Relaxed structures: In0.75Al0.1875Ga0.0625As/In0.25Al0.75Sb on In0.875Al0.125As(001)

Each layer is strained to the substrate's lattice, and an alloy is one quasirandom cell.

A superlattice of the two layers (Al21As24GaIn26Sb24), relaxed in r2SCAN:
96
Lattice="8.5334 0 0 0 8.5334 0 0 0 37.1359" pbc="T T T"
Al 4.286 0.012 0.742
In 8.519 0.011 0.745
In 4.283 4.256 0.731
In 8.515 4.256 0.759
As 2.248 0.02 2.15
As 6.287 0.008 2.183
As 2.15 4.248 2.245
As 6.381 4.26 2.28
In 2.199 6.419 3.715
In 6.336 6.421 3.745
In 2.2 2.114 3.778
In 6.34 2.114 3.766
As 8.523 2.125 5.205
As 0.006 6.413 5.15
As 4.285 2.132 5.413
As 4.26 6.405 5.361
Ga 4.279 4.29 6.713
In 8.508 4.292 6.693
Al 4.282 8.514 6.702
In 8.509 8.513 6.691
As 2.23 8.531 8.044
As 2.235 4.269 8.085
As 6.294 8.43 8.135
As 6.286 4.368 8.173
In 2.195 2.112 9.582
In 6.343 2.113 9.583
In 2.188 6.422 9.586
Al 6.34 6.423 9.584
As 8.432 6.404 10.922
As 0.005 2.133 11.019
As 4.367 6.513 11.085
As 4.266 2.024 11.183
In 4.276 4.294 12.516
In 8.519 4.295 12.501
In 8.521 8.508 12.512
Al 4.281 8.511 12.558
As 2.138 4.289 14.013
As 6.393 4.27 14.024
As 2.227 8.506 13.956
As 6.308 8.527 13.968
In 2.17 2.124 15.505
In 6.369 2.124 15.509
In 6.369 6.407 15.52
In 2.171 6.406 15.557
As 8.526 2.206 16.995
As 8.516 6.325 17.021
As 4.28 2.13 17.113
As 4.293 6.401 17.14
Al 4.306 0.006 18.432
Al 4.299 4.259 18.435
Al 8.498 4.258 18.374
In 8.496 0.006 18.456
Sb 2.115 4.263 19.893
Sb 2.228 0.002 20.004
Sb 6.415 4.251 20.044
Sb 6.306 0.014 20.154
Al 6.392 6.372 21.64
In 2.141 2.167 21.694
Al 6.391 2.16 21.689
In 2.141 6.365 21.688
Sb 8.449 2.135 23.346
Sb 4.373 6.385 23.323
Sb 8.429 6.396 23.311
Sb 4.352 2.145 23.359
Al 4.306 4.28 24.89
Al 8.49 4.28 24.89
Al 4.309 8.517 24.886
Al 8.493 8.517 24.887
Sb 2.14 4.349 26.38
Sb 2.135 8.449 26.398
Sb 6.401 0 26.511
Sb 6.389 4.267 26.494
In 2.152 2.143 28.065
Al 6.385 2.146 28.056
Al 2.153 6.386 28.054
Al 6.389 6.387 28.055
Sb 8.526 6.306 29.585
Sb 4.37 2.132 29.741
Sb 8.435 2.226 29.675
Sb 4.283 6.397 29.651
Al 4.316 4.289 31.263
Al 8.476 4.294 31.296
Al 4.327 8.508 31.257
In 8.475 8.507 31.264
Sb 2.144 4.273 32.742
Sb 2.222 8.53 32.795
Sb 6.377 4.292 32.944
Sb 6.312 8.511 32.998
In 2.169 2.145 34.513
Al 6.367 2.14 34.518
In 2.171 6.391 34.526
Al 6.366 6.395 34.57
Sb 8.453 2.141 36.11
Sb 8.466 6.394 36.14
Sb 4.352 2.054 36.208
Sb 4.34 6.481 36.24
